Relaxed structures from a DFT study of an adlayer of Cp on Al/Rh-terminated RhAl(110)

They can include metastable forms and reference structures, such as a clean host or a free molecule. Learned potentials proposed many of the starting structures, and made any amorphous part.

A slab (Al32C15H15Rh32), relaxed in rev-vdW-DF2 with the first 32 atoms held:
94
Lattice="10.3569 0 0 -3.4523 9.7646 0 0 0 25" pbc="T T F"
Rh 0.863 1.221 6
Al 3.452 1.221 6
Rh 6.042 1.221 6
Al 8.631 1.221 6
Al 0 3.662 6
Rh 2.589 3.662 6
Al 5.178 3.662 6
Rh 7.768 3.662 6
Rh -0.863 6.103 6
Al 1.726 6.103 6
Rh 4.315 6.103 6
Al 6.905 6.103 6
Al -1.726 8.544 6
Rh 0.863 8.544 6
Al 3.452 8.544 6
Rh 6.042 8.544 6
Al 0 0 8.114
Rh 2.589 0 8.114
Al 5.178 0 8.114
Rh 7.768 0 8.114
Rh -0.863 2.441 8.114
Al 1.726 2.441 8.114
Rh 4.315 2.441 8.114
Al 6.905 2.441 8.114
Al -1.726 4.882 8.114
Rh 0.863 4.882 8.114
Al 3.452 4.882 8.114
Rh 6.042 4.882 8.114
Rh -2.589 7.324 8.114
Al 0 7.324 8.114
Rh 2.589 7.324 8.114
Al 5.179 7.324 8.114
Rh 0.857 1.209 10.187
Rh 6.018 1.23 10.198
Al 8.637 1.233 10.232
Rh 2.606 3.668 10.198
Rh 7.782 3.666 10.234
Rh -0.849 6.074 10.221
Al 1.731 6.104 10.236
Rh 4.325 6.098 10.194
Al 6.904 6.105 10.232
Al -1.724 8.537 10.236
Al 3.456 8.544 10.219
Rh 6.035 8.541 10.172
Rh 0.856 8.556 10.195
Al 3.456 1.215 10.257
Al -0.003 3.662 10.275
Al 5.176 3.655 10.26
Rh 7.786 0.035 12.209
Al 1.735 2.432 12.238
Rh 2.596 7.32 12.228
Rh -2.597 7.351 12.219
Al 0.005 0.006 12.341
Rh 2.594 0.018 12.345
Al 6.907 2.443 12.315
Rh 6.016 4.889 12.28
Al -0.008 7.327 12.309
Rh -0.807 2.448 12.401
Rh 4.279 2.381 12.379
Rh 0.902 4.859 12.362
Al 3.465 4.885 12.382
Al 5.167 7.364 12.372
Al 1.778 9.72 12.407
Al 8.575 4.934 12.488
C 3.042 0.342 14.54
C 3.467 1.748 14.492
C 0.057 2.838 14.5
C 9.043 3.233 14.546
C 0.874 4.07 14.48
C -1.406 4.71 14.539
C -0.013 5.18 14.51
C 5.661 5.344 14.646
C 5.991 6.741 14.585
H 7.008 7.152 14.578
C 4.884 1.8 14.663
H 2.8 2.544 14.806
H 6.383 4.553 14.834
C 4.793 7.484 14.773
C 0.786 9.356 14.848
C 5.342 0.443 14.888
H 0.424 1.894 14.903
H 8.257 2.589 14.941
H 1.876 4.126 14.895
H 0.279 6.165 14.874
H 4.732 8.568 14.861
H 2.076 0.054 14.962
H 5.439 2.683 14.967
C 4.269 5.26 14.967
C 3.734 6.554 15.013
H 0.812 8.282 15.023
H 6.367 0.156 15.113
H 3.762 4.337 15.233
H 8.25 5.214 15.208
H 2.704 6.819 15.251

A slab (Al32C15H15Rh32), relaxed in rev-vdW-DF2 with the first 32 atoms held:
94
Lattice="10.3569 0 0 -3.4523 9.7646 0 0 0 25" pbc="T T F"
Rh 0.863 1.221 6
Al 3.452 1.221 6
Rh 6.042 1.221 6
Al 8.631 1.221 6
Al 0 3.662 6
Rh 2.589 3.662 6
Al 5.178 3.662 6
Rh 7.768 3.662 6
Rh -0.863 6.103 6
Al 1.726 6.103 6
Rh 4.315 6.103 6
Al 6.905 6.103 6
Al -1.726 8.544 6
Rh 0.863 8.544 6
Al 3.452 8.544 6
Rh 6.042 8.544 6
Al 0 0 8.114
Rh 2.589 0 8.114
Al 5.178 0 8.114
Rh 7.768 0 8.114
Rh -0.863 2.441 8.114
Al 1.726 2.441 8.114
Rh 4.315 2.441 8.114
Al 6.905 2.441 8.114
Al -1.726 4.882 8.114
Rh 0.863 4.882 8.114
Al 3.452 4.882 8.114
Rh 6.042 4.882 8.114
Rh -2.589 7.324 8.114
Al 0 7.324 8.114
Rh 2.589 7.324 8.114
Al 5.179 7.324 8.114
Rh 0.887 1.19 10.193
Al 8.622 1.216 10.222
Rh 6.016 1.257 10.219
Al -0.005 3.666 10.23
Rh 2.585 3.659 10.187
Rh 7.734 3.677 10.232
Rh -0.862 6.096 10.2
Rh 4.341 6.094 10.178
Al 3.45 8.544 10.211
Rh 6.074 8.532 10.183
Rh 0.84 8.564 10.188
Al 3.458 1.219 10.273
Al 5.181 3.663 10.28
Al 1.727 6.11 10.252
Al 6.908 6.107 10.285
Al -1.719 8.541 10.268
Rh -0.84 2.436 12.19
Rh 2.613 7.348 12.232
Rh 4.304 9.721 12.194
Al 1.728 2.418 12.289
Al 3.405 4.933 12.287
Al 0.067 7.288 12.34
Rh -2.537 7.357 12.347
Al 10.284 0.013 12.429
Rh 4.291 2.491 12.372
Al -1.723 4.9 12.388
Rh 0.852 4.856 12.37
Rh 5.993 4.891 12.386
Al 5.18 7.337 12.371
Rh -0.864 9.724 12.383
Al 1.747 9.758 12.371
Al 6.978 2.368 12.497
C 5.229 2.204 14.537
C 4.342 3.319 14.51
C 6.53 4.152 14.543
C 5.164 4.543 14.516
C -2.433 7.972 14.534
C -1.176 8.727 14.488
C 1.978 0.351 14.648
C 6.623 2.678 14.552
C 0.901 4.614 14.6
H 1.582 3.755 14.653
H -0.227 8.27 14.774
C 6.895 8.949 14.839
C 0.55 0.459 14.886
H 4.949 1.21 14.886
H 3.337 3.302 14.929
H 7.333 4.794 14.899
H 4.792 5.497 14.891
H 2.698 1.103 14.964
H -0.995 3.435 14.974
H -2.456 6.966 14.955
H 5.843 8.718 15.009
H 0.02 1.385 15.11
H 2.328 6.298 15.135
H 7.358 2.174 15.185
C -0.436 4.353 15.153
C 1.349 5.839 15.27
C -0.752 5.358 16.046
C 0.351 6.276 16.115
H -1.662 5.43 16.642
H 0.39 7.159 16.751

A slab (Al32C20H20Rh32), relaxed in rev-vdW-DF2 with the first 32 atoms held:
104
Lattice="10.3569 0 0 -3.4523 9.7646 0 0 0 25" pbc="T T F"
Rh 0.863 1.221 6
Al 3.452 1.221 6
Rh 6.042 1.221 6
Al 8.631 1.221 6
Al 0 3.662 6
Rh 2.589 3.662 6
Al 5.178 3.662 6
Rh 7.768 3.662 6
Rh -0.863 6.103 6
Al 1.726 6.103 6
Rh 4.315 6.103 6
Al 6.905 6.103 6
Al -1.726 8.544 6
Rh 0.863 8.544 6
Al 3.452 8.544 6
Rh 6.042 8.544 6
Al 0 0 8.114
Rh 2.589 0 8.114
Al 5.178 0 8.114
Rh 7.768 0 8.114
Rh -0.863 2.441 8.114
Al 1.726 2.441 8.114
Rh 4.315 2.441 8.114
Al 6.905 2.441 8.114
Al -1.726 4.882 8.114
Rh 0.863 4.882 8.114
Al 3.452 4.882 8.114
Rh 6.042 4.882 8.114
Rh -2.589 7.324 8.114
Al 0 7.324 8.114
Rh 2.589 7.324 8.114
Al 5.179 7.324 8.114
Rh 0.867 1.221 10.188
Rh 6.041 1.226 10.206
Rh 2.586 3.664 10.206
Rh 7.77 3.661 10.189
Rh -0.864 6.108 10.206
Rh 4.319 6.103 10.188
Rh 0.866 8.543 10.188
Rh 6.038 8.546 10.206
Al 3.462 1.234 10.267
Al 8.623 1.21 10.267
Al -0.003 3.66 10.256
Al 5.18 3.668 10.255
Al 1.719 6.093 10.267
Al 6.914 6.117 10.267
Al 3.449 8.543 10.256
Al -1.724 8.55 10.256
Al 5.148 0.034 12.306
Al 10.318 0.023 12.307
Rh -0.835 2.427 12.323
Al 1.767 2.397 12.333
Al 6.963 2.422 12.333
Al 3.413 4.904 12.307
Rh 6.068 4.866 12.322
Al 8.6 4.916 12.307
Al 0.059 7.304 12.333
Rh 2.617 7.31 12.323
Al 5.22 7.279 12.333
Rh -0.836 9.749 12.322
Rh 4.384 2.494 12.374
Rh 0.84 4.805 12.374
Rh -2.519 7.378 12.374
Rh 4.292 9.687 12.374
C 4.452 3.868 14.325
C -0.423 4.295 14.326
C -2.452 8.748 14.328
C 3.03 9.176 14.326
H 5.71 0.174 14.489
C -0.737 2.879 14.547
H 3.477 4.343 14.489
C 5.683 4.633 14.547
H -1.194 5.058 14.49
C 2.715 7.76 14.547
H 6.928 9.221 14.49
C -1.222 9.517 14.547
H 2.185 0.81 14.791
C 4.695 2.516 14.769
H 8.608 2.568 14.793
C 0.932 4.514 14.77
H 5.641 5.691 14.792
C -2.205 7.398 14.774
H 1.703 7.451 14.793
C 4.384 9.395 14.772
H 8.257 0.605 15.004
H 3.914 1.798 15.004
H 1.352 5.488 15.003
H 7.374 6.676 15.008
C 0.389 2.328 15.247
C 6.576 3.754 15.248
C 3.841 7.21 15.248
C -0.326 8.641 15.248
C 6.002 2.5 15.371
C 1.381 3.286 15.371
C -0.897 7.386 15.374
C 4.833 8.167 15.373
H 0.416 1.324 15.663
H 7.532 4.061 15.666
H 3.868 6.205 15.665
H 0.629 8.951 15.665
H 6.443 1.649 15.885
H 2.33 3.153 15.885
H -0.454 6.536 15.888
H 5.782 8.033 15.887

A slab (Al32C20H20Rh32), relaxed in rev-vdW-DF2 with the first 32 atoms held:
104
Lattice="10.3569 0 0 -3.4523 9.7646 0 0 0 25" pbc="T T F"
Rh 0.863 1.221 6
Al 3.452 1.221 6
Rh 6.042 1.221 6
Al 8.631 1.221 6
Al 0 3.662 6
Rh 2.589 3.662 6
Al 5.178 3.662 6
Rh 7.768 3.662 6
Rh -0.863 6.103 6
Al 1.726 6.103 6
Rh 4.315 6.103 6
Al 6.905 6.103 6
Al -1.726 8.544 6
Rh 0.863 8.544 6
Al 3.452 8.544 6
Rh 6.042 8.544 6
Al 0 0 8.114
Rh 2.589 0 8.114
Al 5.178 0 8.114
Rh 7.768 0 8.114
Rh -0.863 2.441 8.114
Al 1.726 2.441 8.114
Rh 4.315 2.441 8.114
Al 6.905 2.441 8.114
Al -1.726 4.882 8.114
Rh 0.863 4.882 8.114
Al 3.452 4.882 8.114
Rh 6.042 4.882 8.114
Rh -2.589 7.324 8.114
Al 0 7.324 8.114
Rh 2.589 7.324 8.114
Al 5.179 7.324 8.114
Rh 0.861 1.222 10.188
Rh 6.044 1.217 10.206
Rh 2.594 3.661 10.206
Rh 7.766 3.664 10.188
Rh -0.861 6.099 10.206
Rh 4.313 6.104 10.188
Rh 0.862 8.546 10.188
Rh 6.046 8.544 10.206
Al 3.461 1.233 10.267
Al 8.623 1.209 10.267
Al -0.001 3.657 10.256
Al 5.183 3.664 10.256
Al 1.718 6.091 10.267
Al 6.914 6.115 10.267
Al -1.722 8.547 10.256
Al 3.452 8.539 10.256
Rh 2.564 0.017 12.323
Al 5.122 0.022 12.333
Al 10.318 0.047 12.333
Al 1.767 2.421 12.307
Al 6.937 2.41 12.307
Rh 9.47 2.46 12.323
Al 3.413 4.929 12.333
Rh 6.016 4.9 12.323
Al 8.574 4.904 12.333
Al 0.033 7.292 12.307
Rh 2.565 7.343 12.323
Al 5.219 7.304 12.307
Rh 4.341 2.522 12.374
Rh 0.796 4.832 12.374
Rh -2.563 7.405 12.374
Rh 4.248 9.714 12.374
C 5.604 3.034 14.328
C 0.735 3.471 14.329
C -1.3 7.917 14.329
C 4.187 8.354 14.329
H 6.373 2.268 14.491
C -0.492 2.698 14.547
H 1.713 3.002 14.491
C 5.924 4.449 14.547
H -0.532 7.151 14.491
C 2.96 7.58 14.547
H 5.166 7.885 14.491
C -0.98 9.332 14.547
H -0.444 1.641 14.79
C 4.249 2.822 14.775
C 0.484 4.82 14.775
H 6.938 4.756 14.79
H 3.008 6.523 14.791
C -2.655 7.704 14.775
H 0.033 9.639 14.79
C 3.936 9.702 14.775
H 8.163 0.663 15.008
H 3.824 1.849 15.008
H 1.259 5.545 15.007
H 7.277 6.732 15.008
C 1.349 0.124 15.246
C 8.965 3.571 15.247
C 4.802 5.006 15.246
C 2.061 8.453 15.246
C 3.806 4.053 15.373
C -0.825 4.828 15.373
C -3.099 8.935 15.373
C 2.627 9.71 15.373
H 1.326 1.129 15.661
H 8.01 3.258 15.661
H 4.778 6.011 15.66
H 1.105 8.14 15.661
H 5.632 0.794 15.887
H 2.857 4.192 15.886
H -1.272 5.676 15.887
H 6.309 9.074 15.887

A slab (Al32C20H20Rh32), relaxed in rev-vdW-DF2 with the first 32 atoms held:
104
Lattice="10.3569 0 0 -3.4523 9.7646 0 0 0 25" pbc="T T F"
Rh 0.863 1.221 6
Al 3.452 1.221 6
Rh 6.042 1.221 6
Al 8.631 1.221 6
Al 0 3.662 6
Rh 2.589 3.662 6
Al 5.178 3.662 6
Rh 7.768 3.662 6
Rh -0.863 6.103 6
Al 1.726 6.103 6
Rh 4.315 6.103 6
Al 6.905 6.103 6
Al -1.726 8.544 6
Rh 0.863 8.544 6
Al 3.452 8.544 6
Rh 6.042 8.544 6
Al 0 0 8.114
Rh 2.589 0 8.114
Al 5.178 0 8.114
Rh 7.768 0 8.114
Rh -0.863 2.441 8.114
Al 1.726 2.441 8.114
Rh 4.315 2.441 8.114
Al 6.905 2.441 8.114
Al -1.726 4.882 8.114
Rh 0.863 4.882 8.114
Al 3.452 4.882 8.114
Rh 6.042 4.882 8.114
Rh -2.589 7.324 8.114
Al 0 7.324 8.114
Rh 2.589 7.324 8.114
Al 5.179 7.324 8.114
Rh 0.863 1.224 10.185
Rh 6.047 1.209 10.174
Rh 2.597 3.678 10.249
Rh 7.776 3.666 10.175
Rh -0.861 6.114 10.199
Rh 4.312 6.084 10.23
Rh 0.86 8.537 10.185
Al 3.447 8.527 10.25
Rh 6.037 8.543 10.198
Al 3.457 1.228 10.254
Al 8.628 1.204 10.251
Al 0.006 3.661 10.25
Al 5.179 3.671 10.259
Al 1.732 6.089 10.303
Al 6.913 6.121 10.251
Al -1.727 8.552 10.254
Al 6.96 2.399 12.246
Al 5.141 0.007 12.274
Al 10.312 0.02 12.309
Rh -0.847 2.413 12.313
Al 1.764 2.399 12.317
Rh 4.413 2.427 12.336
Rh 6.097 4.881 12.321
Al 8.612 4.926 12.269
Al 0.049 7.307 12.332
Rh 2.609 7.341 12.347
Al 5.211 7.285 12.305
Rh -0.848 9.747 12.323
Rh 0.807 4.8 12.384
Rh -2.525 7.381 12.371
Rh 4.302 9.686 12.352
Al 3.373 4.917 12.584
C -0.568 4.331 14.284
C -2.521 8.767 14.315
C 2.881 9.177 14.255
H 5.456 0.072 14.371
C 5.591 2.756 14.404
C 6.295 4.047 14.413
H -1.313 5.126 14.434
C -0.925 2.925 14.52
C 4.188 3.013 14.49
C 3.968 4.473 14.541
C 5.308 5.068 14.48
H 6.847 9.222 14.471
C -1.302 9.552 14.551
C 2.715 7.789 14.689
C 4.174 9.628 14.741
H 2.078 0.842 14.807
H 6.048 1.848 14.797
H 8.409 2.658 14.775
H 7.295 4.168 14.817
C 0.767 4.525 14.79
H 5.509 6.072 14.84
C -2.269 7.421 14.768
H 7.911 0.902 14.87
H 3.5 2.289 14.918
H 1.729 7.364 14.85
H 1.205 5.495 15.001
H 7.308 6.707 15.02
C 0.153 2.365 15.29
H 3.251 4.88 15.254
C -0.405 8.681 15.263
C -0.969 7.423 15.386
C 1.149 3.309 15.451
C 3.819 7.507 15.55
C 4.693 8.582 15.567
H 0.147 1.363 15.716
H 0.55 8.989 15.682
H -0.524 6.577 15.906
H 2.059 3.176 16.029
H 3.926 6.606 16.149
H 5.606 8.644 16.159

A slab (Al32C20H20Rh32), relaxed in rev-vdW-DF2 with the first 32 atoms held:
104
Lattice="10.3569 0 0 -3.4523 9.7646 0 0 0 25" pbc="T T F"
Rh 0.863 1.221 6
Al 3.452 1.221 6
Rh 6.042 1.221 6
Al 8.631 1.221 6
Al 0 3.662 6
Rh 2.589 3.662 6
Al 5.178 3.662 6
Rh 7.768 3.662 6
Rh -0.863 6.103 6
Al 1.726 6.103 6
Rh 4.315 6.103 6
Al 6.905 6.103 6
Al -1.726 8.544 6
Rh 0.863 8.544 6
Al 3.452 8.544 6
Rh 6.042 8.544 6
Al 0 0 8.114
Rh 2.589 0 8.114
Al 5.178 0 8.114
Rh 7.768 0 8.114
Rh -0.863 2.441 8.114
Al 1.726 2.441 8.114
Rh 4.315 2.441 8.114
Al 6.905 2.441 8.114
Al -1.726 4.882 8.114
Rh 0.863 4.882 8.114
Al 3.452 4.882 8.114
Rh 6.042 4.882 8.114
Rh -2.589 7.324 8.114
Al 0 7.324 8.114
Rh 2.589 7.324 8.114
Al 5.179 7.324 8.114
Rh 0.866 1.216 10.206
Rh 6.039 1.221 10.188
Rh 2.588 3.664 10.188
Rh 7.773 3.661 10.206
Rh -0.865 6.104 10.188
Rh 4.318 6.099 10.206
Rh 0.868 8.543 10.206
Rh 6.04 8.546 10.188
Al 3.445 1.208 10.267
Al 8.64 1.232 10.267
Al 0.005 3.664 10.256
Al 5.178 3.657 10.256
Al 1.735 6.114 10.267
Al 6.897 6.091 10.267
Al -1.727 8.539 10.256
Al 3.457 8.547 10.256
Al 5.14 0.046 12.333
Rh 7.743 0.017 12.322
Al 10.301 0.021 12.333
Al 1.76 2.409 12.307
Al 6.946 2.421 12.307
Rh 4.292 2.46 12.323
Rh 0.838 4.899 12.323
Al 3.397 4.904 12.333
Al 8.593 4.928 12.333
Al 0.041 7.303 12.307
Al 5.212 7.292 12.307
Rh 7.744 7.342 12.323
Rh -0.837 2.521 12.374
Rh 5.975 4.832 12.374
Rh 2.615 7.404 12.374
Rh -0.929 9.714 12.374
C 0.434 3.039 14.326
C 5.912 3.463 14.326
C 3.888 7.922 14.325
C -0.993 8.344 14.326
H 1.207 2.277 14.489
C 4.681 2.698 14.548
H 6.888 2.987 14.488
C 0.745 4.455 14.548
H 4.661 7.16 14.488
C -2.224 7.579 14.548
H -0.017 7.869 14.488
C 4.198 9.337 14.548
H 4.724 1.64 14.793
C -0.92 2.817 14.77
H 1.757 4.767 14.792
C 5.67 4.814 14.77
H -2.181 6.522 14.792
C 2.533 7.699 14.769
H 5.209 9.65 14.792
C -1.234 9.695 14.771
H 2.999 0.65 15.004
H 9.019 1.841 15.004
H 6.451 5.533 15.003
H 2.115 6.723 15.004
C 6.524 0.121 15.248
C 3.788 3.577 15.249
C -0.382 5.003 15.249
C 7.241 8.459 15.25
C -1.372 4.043 15.372
C 4.363 4.831 15.371
C 2.081 8.926 15.371
C -2.541 9.712 15.373
H 6.494 1.124 15.666
H 2.833 3.271 15.666
H -0.411 6.007 15.666
H 6.285 8.152 15.668
H 0.472 0.799 15.888
H 8.036 4.175 15.886
H 3.923 5.682 15.886
H 1.131 9.057 15.885

A slab (Al32C25H25Rh32), relaxed in rev-vdW-DF2 with the first 32 atoms held:
114
Lattice="10.3569 0 0 -3.4523 9.7646 0 0 0 25" pbc="T T F"
Rh 0.863 1.221 6
Al 3.452 1.221 6
Rh 6.042 1.221 6
Al 8.631 1.221 6
Al 0 3.662 6
Rh 2.589 3.662 6
Al 5.178 3.662 6
Rh 7.768 3.662 6
Rh -0.863 6.103 6
Al 1.726 6.103 6
Rh 4.315 6.103 6
Al 6.905 6.103 6
Al -1.726 8.544 6
Rh 0.863 8.544 6
Al 3.452 8.544 6
Rh 6.042 8.544 6
Al 0 0 8.114
Rh 2.589 0 8.114
Al 5.178 0 8.114
Rh 7.768 0 8.114
Rh -0.863 2.441 8.114
Al 1.726 2.441 8.114
Rh 4.315 2.441 8.114
Al 6.905 2.441 8.114
Al -1.726 4.882 8.114
Rh 0.863 4.882 8.114
Al 3.452 4.882 8.114
Rh 6.042 4.882 8.114
Rh -2.589 7.324 8.114
Al 0 7.324 8.114
Rh 2.589 7.324 8.114
Al 5.179 7.324 8.114
Rh 0.847 1.215 10.179
Al 3.457 1.227 10.237
Rh 6.03 1.242 10.175
Al 8.632 1.204 10.233
Rh 2.604 3.666 10.194
Rh 7.794 3.651 10.23
Rh -0.853 6.082 10.214
Rh 4.288 6.136 10.208
Al 6.899 6.089 10.235
Al -1.716 8.547 10.208
Rh 0.878 8.526 10.182
Rh 6.053 8.529 10.211
Al 0.003 3.657 10.257
Al 5.181 3.669 10.253
Al 1.731 6.102 10.279
Al 3.453 8.54 10.258
Rh 7.761 0.007 12.231
Rh 6.008 4.893 12.222
Rh -2.538 7.338 12.238
Rh -0.847 9.761 12.2
Al 5.18 0.037 12.275
Rh -0.808 2.387 12.32
Al 1.775 2.408 12.294
Rh 0.873 4.818 12.335
Al 6.904 2.432 12.39
Rh 4.333 2.451 12.381
Al 3.452 4.902 12.377
Al 0.033 7.305 12.369
Rh 2.577 7.329 12.393
Al 6.901 9.755 12.45
Al 8.57 4.901 12.474
Al 5.176 7.342 12.463
C 0.064 2.677 14.424
C 9.034 3.013 14.448
C 0.834 3.929 14.445
H 2.873 8.622 14.413
C -1.472 4.483 14.486
C -0.096 5.006 14.473
C -2.649 7.607 14.461
C 4.363 2.471 14.62
C 2.099 7.868 14.633
H 0.287 9.251 14.575
C 6.4 7.032 14.67
H -1.73 7.094 14.737
C -2.794 9.035 14.69
H 3.405 1.948 14.764
H 8.265 2.353 14.844
H 0.16 5.995 14.841
H 6.196 5.964 14.75
H 0.48 1.773 14.863
H 1.826 3.978 14.885
H -1.958 9.707 14.886
H 3.634 4.588 15.006
C 5.5 8.073 14.984
C 0.791 8.399 15.043
C 6.21 9.299 14.999
H 5.728 0.743 15.181
C 5.517 1.808 15.246
C 4.41 3.84 15.157
H 8.152 4.916 15.174
H 9.244 0.489 15.304
H 4.468 7.957 15.29
H 3.368 6.348 15.735
C 2.436 6.902 15.672
C 5.48 3.963 16.015
C 6.16 2.701 16.074
C 0.41 7.8 16.228
H 5.744 4.845 16.6
C 1.431 6.867 16.614
H 7.022 2.486 16.706
H -0.499 8.014 16.791
H 3.031 1.306 17.232
H 2.414 3.917 17.316
C 2.033 1.722 17.359
C 1.706 3.095 17.408
H 1.408 6.241 17.505
C 0.848 1 17.599
C 0.296 3.221 17.658
H -2.694 9.682 17.678
C -0.23 1.938 17.776
H -0.253 4.157 17.752
H 9.094 1.676 18.002

A slab (Al32C25H25Rh32), relaxed in rev-vdW-DF2 with the first 32 atoms held:
114
Lattice="10.3569 0 0 -3.4523 9.7646 0 0 0 25" pbc="T T F"
Rh 0.863 1.221 6
Al 3.452 1.221 6
Rh 6.042 1.221 6
Al 8.631 1.221 6
Al 0 3.662 6
Rh 2.589 3.662 6
Al 5.178 3.662 6
Rh 7.768 3.662 6
Rh -0.863 6.103 6
Al 1.726 6.103 6
Rh 4.315 6.103 6
Al 6.905 6.103 6
Al -1.726 8.544 6
Rh 0.863 8.544 6
Al 3.452 8.544 6
Rh 6.042 8.544 6
Al 0 0 8.114
Rh 2.589 0 8.114
Al 5.178 0 8.114
Rh 7.768 0 8.114
Rh -0.863 2.441 8.114
Al 1.726 2.441 8.114
Rh 4.315 2.441 8.114
Al 6.905 2.441 8.114
Al -1.726 4.882 8.114
Rh 0.863 4.882 8.114
Al 3.452 4.882 8.114
Rh 6.042 4.882 8.114
Rh -2.589 7.324 8.114
Al 0 7.324 8.114
Rh 2.589 7.324 8.114
Al 5.179 7.324 8.114
Rh 0.847 1.216 10.179
Al 3.457 1.228 10.236
Rh 6.029 1.243 10.175
Al 8.631 1.205 10.232
Rh 2.603 3.667 10.194
Rh 7.793 3.651 10.229
Rh -0.854 6.083 10.214
Rh 4.286 6.136 10.208
Al 6.898 6.09 10.233
Al -1.717 8.547 10.208
Rh 0.876 8.526 10.183
Rh 6.051 8.53 10.211
Al 0.002 3.657 10.257
Al 5.18 3.669 10.253
Al 1.729 6.102 10.28
Al 3.452 8.54 10.258
Rh 7.758 0.007 12.231
Rh 6.007 4.894 12.221
Rh -2.541 7.339 12.236
Rh -0.848 9.763 12.199
Al 5.18 0.039 12.272
Rh -0.812 2.386 12.319
Al 1.773 2.408 12.293
Rh 0.87 4.816 12.336
Al 6.901 2.434 12.389
Rh 4.332 2.452 12.381
Al 3.451 4.902 12.379
Al 0.03 7.305 12.374
Rh 2.573 7.328 12.392
Al 6.9 9.755 12.449
Al 8.568 4.902 12.473
Al 5.172 7.343 12.462
C 0.045 2.671 14.424
C 9.017 3.014 14.448
C 0.82 3.919 14.447
H 2.85 8.623 14.406
C -1.482 4.485 14.486
C -0.103 5.002 14.474
C -2.665 7.606 14.46
H 0.266 9.268 14.55
C 4.339 2.483 14.621
C 2.071 7.875 14.633
H 6.191 5.95 14.736
C 6.388 7.02 14.658
H -1.743 7.097 14.737
C -2.822 9.031 14.696
H 3.384 1.956 14.763
H 8.244 2.358 14.842
H 0.157 5.989 14.845
H 0.455 1.766 14.867
H 1.813 3.962 14.886
H -1.991 9.708 14.897
H 3.604 4.599 15.003
C 5.477 8.053 14.969
C 0.761 8.416 15.026
C 6.178 9.284 14.995
H 5.709 0.759 15.187
C 4.381 3.852 15.156
H 8.143 4.922 15.172
H 9.204 0.471 15.3
C 5.494 1.823 15.251
H 4.444 7.928 15.268
C 2.396 6.92 15.685
H 3.323 6.359 15.76
C 5.449 3.98 16.017
C 6.134 2.72 16.078
C 0.368 7.83 16.215
H 5.71 4.864 16.599
C 1.383 6.9 16.62
H 6.996 2.509 16.711
H -0.543 8.054 16.769
H 2.974 1.371 17.238
H 2.352 3.981 17.329
C 1.974 1.785 17.362
C 1.644 3.158 17.414
H 1.351 6.283 17.517
C 0.791 1.061 17.592
C 0.233 3.281 17.657
H -2.751 9.742 17.666
C -0.291 1.997 17.767
H -0.317 4.216 17.751
H 9.033 1.732 17.987

A slab (Al32C25H25Rh32), relaxed in rev-vdW-DF2 with the first 32 atoms held:
114
Lattice="10.3569 0 0 -3.4523 9.7646 0 0 0 25" pbc="T T F"
Rh 0.863 1.221 6
Al 3.452 1.221 6
Rh 6.042 1.221 6
Al 8.631 1.221 6
Al 0 3.662 6
Rh 2.589 3.662 6
Al 5.178 3.662 6
Rh 7.768 3.662 6
Rh -0.863 6.103 6
Al 1.726 6.103 6
Rh 4.315 6.103 6
Al 6.905 6.103 6
Al -1.726 8.544 6
Rh 0.863 8.544 6
Al 3.452 8.544 6
Rh 6.042 8.544 6
Al 0 0 8.114
Rh 2.589 0 8.114
Al 5.178 0 8.114
Rh 7.768 0 8.114
Rh -0.863 2.441 8.114
Al 1.726 2.441 8.114
Rh 4.315 2.441 8.114
Al 6.905 2.441 8.114
Al -1.726 4.882 8.114
Rh 0.863 4.882 8.114
Al 3.452 4.882 8.114
Rh 6.042 4.882 8.114
Rh -2.589 7.324 8.114
Al 0 7.324 8.114
Rh 2.589 7.324 8.114
Al 5.179 7.324 8.114
Rh 0.847 1.215 10.179
Al 3.457 1.228 10.237
Rh 6.029 1.242 10.175
Al 8.632 1.204 10.233
Rh 2.603 3.666 10.193
Rh 7.794 3.651 10.229
Rh -0.854 6.083 10.214
Rh 4.287 6.136 10.208
Al 6.899 6.089 10.234
Al -1.716 8.547 10.208
Rh 0.877 8.526 10.183
Rh 6.052 8.53 10.211
Al 0.002 3.657 10.257
Al 5.18 3.669 10.253
Al 1.73 6.102 10.279
Al 3.453 8.54 10.258
Rh 7.759 0.007 12.231
Rh 6.007 4.893 12.222
Rh -2.539 7.339 12.237
Rh -0.848 9.762 12.199
Al 5.18 0.038 12.273
Rh -0.81 2.387 12.319
Al 1.774 2.408 12.293
Rh 0.872 4.817 12.335
Al 6.902 2.433 12.389
Rh 4.332 2.451 12.381
Al 3.451 4.901 12.377
Al 0.031 7.304 12.372
Rh 2.575 7.328 12.392
Al 6.901 9.755 12.449
Al 8.569 4.902 12.474
Al 5.173 7.342 12.462
C 0.054 2.673 14.424
C 9.025 3.014 14.448
C 0.827 3.922 14.446
H 2.857 8.62 14.407
C -1.476 4.485 14.486
C -0.098 5.003 14.473
C -2.661 7.606 14.461
C 4.346 2.478 14.62
C 2.081 7.869 14.633
H 0.271 9.253 14.561
H 6.19 5.957 14.743
C 6.391 7.026 14.664
H -1.74 7.096 14.738
C -2.811 9.033 14.693
H 3.387 1.958 14.764
H 8.253 2.356 14.844
H 0.161 5.991 14.843
H 0.466 1.768 14.865
H 1.82 3.968 14.885
H -1.978 9.708 14.892
H 3.625 4.598 15.007
C 5.485 8.064 14.975
C 0.772 8.403 15.034
C 6.191 9.292 14.996
H 5.704 0.744 15.182
C 5.497 1.81 15.247
C 4.399 3.847 15.157
H 8.149 4.92 15.174
H 9.221 0.481 15.3
H 4.452 7.943 15.277
C 2.415 6.911 15.681
H 3.345 6.355 15.751
C 5.47 3.966 16.015
C 6.146 2.701 16.073
C 0.386 7.812 16.223
H 5.738 4.847 16.598
C 1.406 6.884 16.62
H 7.008 2.484 16.704
H -0.524 8.031 16.781
H 2.971 1.329 17.234
H 2.374 3.945 17.317
C 1.976 1.753 17.361
C 1.659 3.128 17.409
H 1.38 6.264 17.516
C 0.786 1.04 17.601
C 0.25 3.264 17.658
H -2.764 9.723 17.68
C -0.286 1.986 17.776
H -0.292 4.205 17.75
H 9.037 1.732 18.003
